Relaxed structures: In3Se4

A uniaxial stress strained In3Se4 along [1-100]. Positive strain is tensile. The atoms and the rest of the lattice relaxed, so that the only stress is the imposed one.

In3Se4 (R-3m), relaxed in HSE06+D3(BJ):
{"group": "R-3m", "cell": {"a": 3.942, "c": 37.526}, "sites": [["In", "3a", 0, 0, 0], ["In", "6c", 0, 0, 0.4277], ["Se", "6c", 0, 0, 0.129], ["Se", "6c", 0, 0, 0.29]]}

In3Se4 (R-3m), -1.2% uniaxial strain along [1-100], relaxed in r2SCAN+D3(BJ):
{"group": "C2/m", "cell": {"a": 6.837, "b": 4.01, "c": 13.014, "beta": 100.21}, "sites": [["In", "2a", 0, 0, 0], ["In", "4i", 0.0709, 0.5, 0.7218], ["Se", "4i", 0.1284, 0, 0.3804], ["Se", "4i", 0.209, 0.5, 0.1281]]}

In3Se4 (R-3m), -1.2% uniaxial strain along [1-100], relaxed in rVV10:
{"group": "C2/m", "cell": {"a": 7.006, "b": 4.11, "c": 13.025, "beta": 100.41}, "sites": [["In", "2a", 0, 0, 0], ["In", "4i", 0.0687, 0.5, 0.7152], ["Se", "4i", 0.1314, 0, 0.3895], ["Se", "4i", 0.21, 0.5, 0.1312]]}

In3Se4 (R-3m), -1.2% uniaxial strain along [1-100], relaxed in HSE06+D3(BJ):
{"group": "C2/m", "cell": {"a": 6.746, "b": 3.958, "c": 12.759, "beta": 100.28}, "sites": [["In", "2a", 0, 0, 0], ["In", "4i", 0.0688, 0.5, 0.7172], ["Se", "4i", 0.1311, 0, 0.3872], ["Se", "4i", 0.21, 0.5, 0.13]]}

In3Se4 (R-3m), -2.4% uniaxial strain along [1-100], relaxed in r2SCAN+D3(BJ):
{"group": "C2/m", "cell": {"a": 6.754, "b": 4.027, "c": 13.059, "beta": 100.26}, "sites": [["In", "2a", 0, 0, 0], ["In", "4i", 0.0678, 0.5, 0.7218], ["Se", "4i", 0.1302, 0, 0.3807], ["Se", "4i", 0.2088, 0.5, 0.1281]]}

In3Se4 (R-3m), -2.4% uniaxial strain along [1-100], relaxed in rVV10:
{"group": "C2/m", "cell": {"a": 6.921, "b": 4.127, "c": 13.073, "beta": 100.41}, "sites": [["In", "2a", 0, 0, 0], ["In", "4i", 0.066, 0.5, 0.7154], ["Se", "4i", 0.1328, 0, 0.3895], ["Se", "4i", 0.2098, 0.5, 0.1312]]}

In3Se4 (R-3m), -2.4% uniaxial strain along [1-100], relaxed in HSE06+D3(BJ):
{"group": "C2/m", "cell": {"a": 6.664, "b": 3.976, "c": 12.805, "beta": 100.4}, "sites": [["In", "2a", 0, 0, 0], ["In", "4i", 0.0657, 0.5, 0.7173], ["Se", "4i", 0.1332, 0, 0.3873], ["Se", "4i", 0.2101, 0.5, 0.1301]]}

In3Se4 (R-3m), -3.6% uniaxial strain along [1-100], relaxed in r2SCAN+D3(BJ):
{"group": "C2/m", "cell": {"a": 6.671, "b": 4.045, "c": 13.103, "beta": 100.4}, "sites": [["In", "2a", 0, 0, 0], ["In", "4i", 0.0649, 0.5, 0.7218], ["Se", "4i", 0.1321, 0, 0.381], ["Se", "4i", 0.2088, 0.5, 0.1282]]}

In3Se4 (R-3m), -3.6% uniaxial strain along [1-100], relaxed in rVV10:
{"group": "C2/m", "cell": {"a": 6.836, "b": 4.146, "c": 13.122, "beta": 100.5}, "sites": [["In", "2a", 0, 0, 0], ["In", "4i", 0.0633, 0.5, 0.7155], ["Se", "4i", 0.1344, 0, 0.3895], ["Se", "4i", 0.2097, 0.5, 0.1312]]}

In3Se4 (R-3m), -3.6% uniaxial strain along [1-100], relaxed in HSE06+D3(BJ):
{"group": "C2/m", "cell": {"a": 6.582, "b": 3.995, "c": 12.853, "beta": 100.65}, "sites": [["In", "2a", 0, 0, 0], ["In", "4i", 0.0622, 0.5, 0.7175], ["Se", "4i", 0.1359, 0, 0.3874], ["Se", "4i", 0.2104, 0.5, 0.1301]]}

In3Se4 (R-3m), -3.6% uniaxial strain along [1-100], other dimensions held, relaxed in r2SCAN+D3(BJ):
{"group": "C2/m", "cell": {"a": 6.671, "b": 3.995, "c": 12.956, "beta": 99.88}, "sites": [["In", "2a", 0, 0, 0], ["In", "4i", 0.0697, 0.5, 0.7197], ["Se", "4i", 0.1275, 0, 0.3847], ["Se", "4i", 0.2078, 0.5, 0.1296]]}

In3Se4 (R-3m), -3.6% uniaxial strain along [1-100], other dimensions held, relaxed in rVV10:
{"group": "C2/m", "cell": {"a": 6.836, "b": 4.094, "c": 12.964, "beta": 100.12}, "sites": [["In", "2a", 0, 0, 0], ["In", "4i", 0.0668, 0.5, 0.714], ["Se", "4i", 0.1315, 0, 0.3927], ["Se", "4i", 0.2093, 0.5, 0.1325]]}

In3Se4 (R-3m), -3.6% uniaxial strain along [1-100], other dimensions held, relaxed in HSE06+D3(BJ):
{"group": "C2/m", "cell": {"a": 6.582, "b": 3.942, "c": 12.702, "beta": 99.95}, "sites": [["In", "2a", 0, 0, 0], ["In", "4i", 0.0678, 0.5, 0.7157], ["Se", "4i", 0.1301, 0, 0.3909], ["Se", "4i", 0.2088, 0.5, 0.1314]]}
